Relaxed point defects in LaSe (Fm-3m)

Each is one defect in a periodic cell, named by the atoms that it adds and removes. Nearby atoms may have rearranged, and its site needn't be the most stable one. Unless it was free, the lattice is the bulk crystal's, which may come from another functional.

One La vacancy (La26Se27), relaxed in r2SCAN:
53
Lattice="9.1597 0 -9.1597 0 -9.1597 -9.1597 -18.3195 18.3195 18.3195" pbc="T T T"
La 6.101 -6.101 -12.219
La 3.033 -6.126 -9.16
Se 3.058 -3.058 -9.16
La 6.126 -3.033 -9.16
La 0 -6.126 -6.126
Se 0 -3.058 -6.102
La 0 0 -6.131
Se 3.058 0 -6.102
La 6.126 0 -6.126
Se 0 0 -3.058
Se -3.047 -3.047 -3.047
La 0 -3.033 -3.033
La -3.033 0 -3.033
La 3.033 0 -3.033
Se -3.047 3.047 -3.047
La 0 3.033 -3.033
Se 3.047 3.047 -3.047
La -6.131 0 0
Se -3.058 0 0
La -3.033 3.033 0
Se -6.102 3.058 0
Se 0 3.058 0
La -6.126 6.126 0
Se -3.058 6.102 0
La 0 6.131 0
Se -3.047 3.047 3.047
La -9.16 6.126 3.033
Se -6.113 6.113 3.047
La -6.126 9.16 3.033
Se -9.16 3.058 3.058
La -6.101 3.059 3.059
La -3.059 6.101 3.059
Se -9.16 9.16 3.058
Se -3.058 9.16 3.058
La -12.219 6.101 6.101
Se -9.16 6.102 6.102
La -6.101 6.101 6.101
Se -12.218 9.16 6.102
La -9.16 9.16 6.131
Se -6.102 9.16 6.102
Se -9.16 12.218 6.102
La -6.101 12.219 6.101
Se -15.262 9.16 9.16
La -12.188 9.16 9.16
Se -9.16 9.16 9.16
Se -12.218 12.218 9.16
La -9.16 12.188 9.16
Se -9.16 15.262 9.16
Se -15.272 12.207 12.207
La -12.219 12.219 12.219
La -15.261 15.261 12.219
Se -12.207 15.272 12.207
Se -15.272 15.272 15.272
